Relaxed crystal structures

Rh5InAs2 (Pbam), relaxed in r2SCAN+rVV10:
{"group": "Pbam", "cell": {"a": 5.567, "b": 11.955, "c": 3.717}, "sites": [["In", "2a", 0, 0, 0], ["As", "4h", 0.4131, 0.1527, 0.5], ["Rh", "2c", 0, 0.5, 0], ["Rh", "4g", 0.1703, 0.2072, 0], ["Rh", "4h", 0.3241, 0.3631, 0.5]]}

Rh5AlAs2 (Pbam), no spin, relaxed in r2SCAN+rVV10:
{"group": "Pbam", "cell": {"a": 5.396, "b": 10.879, "c": 3.889}, "sites": [["Al", "2a", 0, 0, 0], ["As", "4h", 0.4138, 0.1548, 0.5], ["Rh", "2c", 0, 0.5, 0], ["Rh", "4g", 0.1732, 0.2073, 0], ["Rh", "4h", 0.34, 0.3847, 0.5]]}

Ir3In3As4 (Im-3m), relaxed in r2SCAN+rVV10:
{"group": "Im-3m", "cell": {"a": 9.017}, "sites": [["Ir", "12e", 0.3157, 0, 0], ["In", "12d", 0.25, 0, 0.5], ["As", "16f", 0.1673, 0.1673, 0.1673]]}

Th5InAs4 (R-3m), relaxed in r2SCAN:
{"group": "R-3m", "cell": {"a": 4.231, "c": 54.79}, "sites": [["In", "3a", 0, 0, 0], ["Th", "6c", 0, 0, 0.1032], ["As", "6c", 0, 0, 0.1985], ["Th", "6c", 0, 0, 0.2937], ["As", "6c", 0, 0, 0.4041], ["Th", "3b", 0, 0, 0.5]]}

Pr5InAs4 (Cmcm), relaxed in r2SCAN+rVV10:
{"group": "Cmcm", "cell": {"a": 4.302, "b": 61.39, "c": 4.342}, "sites": [["Pr", "4c", 0, 0.0296, 0.25], ["As", "4c", 0, 0.0772, 0.25], ["Pr", "4c", 0, 0.1275, 0.25], ["As", "4c", 0, 0.176, 0.25], ["Pr", "4c", 0, 0.2255, 0.25], ["As", "4c", 0, 0.2747, 0.25], ["Pr", "4c", 0, 0.3236, 0.25], ["As", "4c", 0, 0.3737, 0.25], ["Pr", "4c", 0, 0.4214, 0.25], ["In", "4c", 0, 0.4846, 0.25]]}

Ac5InAs4 (Cmcm), relaxed in r2SCAN+rVV10:
{"group": "Cmcm", "cell": {"a": 4.561, "b": 64.879, "c": 4.559}, "sites": [["Ac", "4c", 0, 0.0292, 0.25], ["As", "4c", 0, 0.0772, 0.25], ["Ac", "4c", 0, 0.1274, 0.25], ["As", "4c", 0, 0.1759, 0.25], ["Ac", "4c", 0, 0.2255, 0.25], ["As", "4c", 0, 0.2747, 0.25], ["Ac", "4c", 0, 0.3236, 0.25], ["As", "4c", 0, 0.3738, 0.25], ["Ac", "4c", 0, 0.4216, 0.25], ["In", "4c", 0, 0.4858, 0.25]]}

AcH2 (Fm-3m), no spin, relaxed in r2SCAN+rVV10:
{"group": "Fm-3m", "cell": {"a": 5.896}, "sites": [["Ac", "4a", 0, 0, 0], ["H", "8c", 0.25, 0.25, 0.25]]}

PrH2 (Fm-3m), no spin, relaxed in r2SCAN+rVV10:
{"group": "Fm-3m", "cell": {"a": 5.541}, "sites": [["Pr", "4a", 0, 0, 0], ["H", "8c", 0.25, 0.25, 0.25]]}

Pr5In2As4 (I4/mmm), relaxed in r2SCAN:
{"group": "I4/mmm", "cell": {"a": 4.372, "c": 65.003}, "sites": [["In", "4c", 0, 0.5, 0], ["Pr", "4e", 0, 0, 0.0409], ["As", "4e", 0, 0, 0.0863], ["Pr", "4e", 0, 0, 0.1339], ["As", "4e", 0, 0, 0.1799], ["Pr", "4e", 0, 0, 0.2268], ["As", "4e", 0, 0, 0.2734], ["Pr", "4e", 0, 0, 0.3197], ["As", "4e", 0, 0, 0.3668], ["Pr", "4e", 0, 0, 0.412], ["In", "4e", 0, 0, 0.4653]]}

Y5InAs4 (Cmcm), relaxed in r2SCAN:
{"group": "Cmcm", "cell": {"a": 4.154, "b": 58.607, "c": 4.181}, "sites": [["Y", "4c", 0, 0.0291, 0.25], ["As", "4c", 0, 0.0768, 0.25], ["Y", "4c", 0, 0.127, 0.25], ["As", "4c", 0, 0.1757, 0.25], ["Y", "4c", 0, 0.2254, 0.25], ["As", "4c", 0, 0.2748, 0.25], ["Y", "4c", 0, 0.3239, 0.25], ["As", "4c", 0, 0.374, 0.25], ["Y", "4c", 0, 0.4223, 0.25], ["In", "4c", 0, 0.4834, 0.25]]}

Pr13In4As10 (Immm), relaxed in r2SCAN+rVV10:
{"group": "Immm", "cell": {"a": 4.388, "b": 4.278, "c": 81.999}, "sites": [["Pr", "2a", 0, 0, 0], ["In", "4i", 0, 0, 0.4832], ["Pr", "4j", 0.5, 0, 0.0483], ["As", "4j", 0.5, 0, 0.0839], ["Pr", "4j", 0.5, 0, 0.1214], ["As", "4j", 0.5, 0, 0.1577], ["Pr", "4j", 0.5, 0, 0.1948], ["As", "4j", 0.5, 0, 0.2315], ["Pr", "4j", 0.5, 0, 0.2684], ["As", "4j", 0.5, 0, 0.3054], ["Pr", "4j", 0.5, 0, 0.3419], ["As", "4j", 0.5, 0, 0.3794], ["Pr", "4j", 0.5, 0, 0.4151], ["In", "4j", 0.5, 0, 0.462]]}

Th5InAs4 (Cmcm), relaxed in r2SCAN:
{"group": "Cmcm", "cell": {"a": 4.304, "b": 60.352, "c": 4.288}, "sites": [["Th", "4c", 0, 0.0292, 0.25], ["As", "4c", 0, 0.0775, 0.25], ["Th", "4c", 0, 0.1259, 0.25], ["As", "4c", 0, 0.1755, 0.25], ["Th", "4c", 0, 0.2252, 0.25], ["As", "4c", 0, 0.2749, 0.25], ["Th", "4c", 0, 0.3245, 0.25], ["As", "4c", 0, 0.3747, 0.25], ["Th", "4c", 0, 0.4251, 0.25], ["In", "4c", 0, 0.4839, 0.25]]}

Pr9In2As8 (R-3m), relaxed in r2SCAN+rVV10:
{"group": "R-3m", "cell": {"a": 4.298, "c": 101.42}, "sites": [["Pr", "3a", 0, 0, 0], ["As", "6c", 0, 0, 0.3506], ["Pr", "6c", 0, 0, 0.2989], ["As", "6c", 0, 0, 0.0518], ["Pr", "6c", 0, 0, 0.4021], ["As", "6c", 0, 0, 0.247], ["Pr", "6c", 0, 0, 0.1029], ["As", "6c", 0, 0, 0.4543], ["Pr", "6c", 0, 0, 0.1965], ["In", "6c", 0, 0, 0.1593]]}

Pr9In2As8 (R-3m), relaxed in r2SCAN+rVV10:
{"group": "R-3m", "cell": {"a": 4.341, "c": 98.265}, "sites": [["Pr", "3a", 0, 0, 0], ["As", "6c", 0, 0, 0.3157], ["Pr", "6c", 0, 0, 0.3686], ["As", "6c", 0, 0, 0.0529], ["Pr", "6c", 0, 0, 0.2629], ["As", "6c", 0, 0, 0.4216], ["Pr", "6c", 0, 0, 0.1055], ["As", "6c", 0, 0, 0.2097], ["Pr", "6c", 0, 0, 0.4735], ["In", "6c", 0, 0, 0.1615]]}

Th9In2As8 (R-3m), relaxed in r2SCAN:
{"group": "R-3m", "cell": {"a": 4.318, "c": 96.744}, "sites": [["Th", "3a", 0, 0, 0], ["As", "6c", 0, 0, 0.3157], ["Th", "6c", 0, 0, 0.3685], ["As", "6c", 0, 0, 0.0528], ["Th", "6c", 0, 0, 0.2629], ["As", "6c", 0, 0, 0.4214], ["Th", "6c", 0, 0, 0.1056], ["As", "6c", 0, 0, 0.21], ["Th", "6c", 0, 0, 0.4741], ["In", "6c", 0, 0, 0.1615]]}

Pr12In5As9 (P31m), relaxed in r2SCAN+rVV10:
{"group": "P31m", "cell": {"a": 7.401, "c": 15.477}, "sites": [["In", "2b", "1/3", "2/3", 0.008], ["In", "3c", 0.241, 0, 1.0175], ["Pr", "3c", 0.6568, 0, 0.1802], ["As", "1a", 0, 0, 0.2823], ["As", "2b", "1/3", "2/3", 0.288], ["Pr", "3c", 0.3308, 0, 0.4023], ["As", "3c", 0.6656, 0, 0.5137], ["Pr", "1a", 0, 0, 0.6246], ["Pr", "2b", "1/3", "2/3", 0.6249], ["As", "3c", 0.3301, 0, 0.7412], ["Pr", "3c", 0.66, 0, 0.8471]]}
